Relaxed surfaces of Mo2SeTe3 (P63/mmc)

Miller indices refer to the conventional cell with roughly a = 6.9 Å, c = 13.9 Å. A slab's termination, or an adsorbate's site, needn't be the most stable one. Unless it was free, the lattice is the bulk crystal's, which may come from another functional.

A (0001) slab (8 Mo, 4 Se and 12 Te atoms), relaxed in r2SCAN+rVV10:
24
Lattice="6.9616 0 0 -3.4808 6.0289 0 0 0 25.198" pbc="T T F"
Te 1.731 0.999 7.286
Te 5.231 0.999 7.286
Te 3.481 4.03 7.286
Se 0 4.019 7.456
Mo 3.481 2.01 9.083
Mo 0 2.079 9.091
Mo -1.681 4.99 9.091
Mo 1.681 4.99 9.091
Se 0 4.019 10.734
Te 1.737 1.003 10.892
Te 5.224 1.003 10.892
Te 3.481 4.023 10.892
Te 0 2.006 14.306
Te -1.743 5.026 14.306
Te 1.743 5.026 14.306
Se 3.481 2.01 14.464
Mo 1.8 1.039 16.107
Mo 5.161 1.039 16.107
Mo 0 4.019 16.115
Mo 3.481 3.95 16.107
Se 3.481 2.01 17.742
Te 0 1.999 17.912
Te -1.75 5.03 17.912
Te 1.75 5.03 17.912

A (0001) slab with CO added as an adsorbate (1 C, 8 Mo, 1 O, 4 Se and 12 Te atoms), relaxed in r2SCAN+rVV10 with the first 12 atoms held:
26
Lattice="6.9616 0 0 -3.4808 6.0289 0 0 0 25.198" pbc="T T F"
Te 1.731 0.999 6.036
Te 5.231 0.999 6.036
Te 3.481 4.03 6.036
Se 0 4.019 6.206
Mo 3.481 2.01 7.833
Mo 0 2.079 7.841
Mo -1.681 4.99 7.841
Mo 1.681 4.99 7.841
Se 0 4.019 9.484
Te 1.737 1.003 9.642
Te 5.224 1.003 9.642
Te 3.481 4.023 9.642
Te -1.746 5.029 13.049
Te -0.005 2.01 13.052
Te 1.737 5.03 13.051
Se 3.477 2.012 13.209
Mo 3.478 3.957 14.848
Mo 1.794 1.04 14.852
Mo 5.158 1.042 14.854
Mo -0.005 4.022 14.861
Se 3.474 2.016 16.481
Te -0.003 2.002 16.66
Te -1.755 5.032 16.66
Te 1.747 5.03 16.656
C 3.995 0.84 19.782
O 4.891 1.48 20.025

A (0001) slab (8 Mo, 4 Se and 12 Te atoms), relaxed in HSE06+D4 with the first 12 atoms held:
24
Lattice="6.9616 0 0 -3.4808 6.0289 0 0 0 25.198" pbc="T T F"
Te 1.731 0.999 6.036
Te 5.231 0.999 6.036
Te 3.481 4.03 6.036
Se 0 4.019 6.206
Mo 3.481 2.01 7.833
Mo 0 2.079 7.841
Mo -1.681 4.99 7.841
Mo 1.681 4.99 7.841
Se 0 4.019 9.484
Te 1.737 1.003 9.642
Te 5.224 1.003 9.642
Te 3.481 4.023 9.642
Te 0 2.009 12.799
Te -1.741 5.024 12.799
Te 1.741 5.024 12.799
Se 3.481 2.01 12.941
Mo 1.805 1.042 14.567
Mo 5.157 1.042 14.567
Mo 3.481 3.945 14.567
Mo 0 4.019 14.578
Se 3.481 2.01 16.182
Te 0 1.997 16.344
Te -1.751 5.03 16.344
Te 1.751 5.03 16.344

A (0001) slab with CO added as an adsorbate (1 C, 8 Mo, 1 O, 4 Se and 12 Te atoms), relaxed in HSE06+D4 with the first 12 atoms held:
26
Lattice="6.9616 0 0 -3.4808 6.0289 0 0 0 25.198" pbc="T T F"
Te 1.731 0.999 6.036
Te 5.231 0.999 6.036
Te 3.481 4.03 6.036
Se 0 4.019 6.206
Mo 3.481 2.01 7.833
Mo 0 2.079 7.841
Mo -1.681 4.99 7.841
Mo 1.681 4.99 7.841
Se 0 4.019 9.484
Te 1.737 1.003 9.642
Te 5.224 1.003 9.642
Te 3.481 4.023 9.642
Te 0 2.005 12.801
Te -1.74 5.021 12.798
Te 1.739 5.023 12.8
Se 3.481 2.005 12.943
Mo 1.803 1.036 14.567
Mo 5.158 1.039 14.57
Mo 3.481 3.945 14.564
Mo -0.001 4.016 14.58
Se 3.478 2.01 16.178
Te 0.002 1.993 16.347
Te -1.753 5.025 16.347
Te 1.753 5.025 16.343
C 3.99 0.803 19.458
O 4.861 1.452 19.743
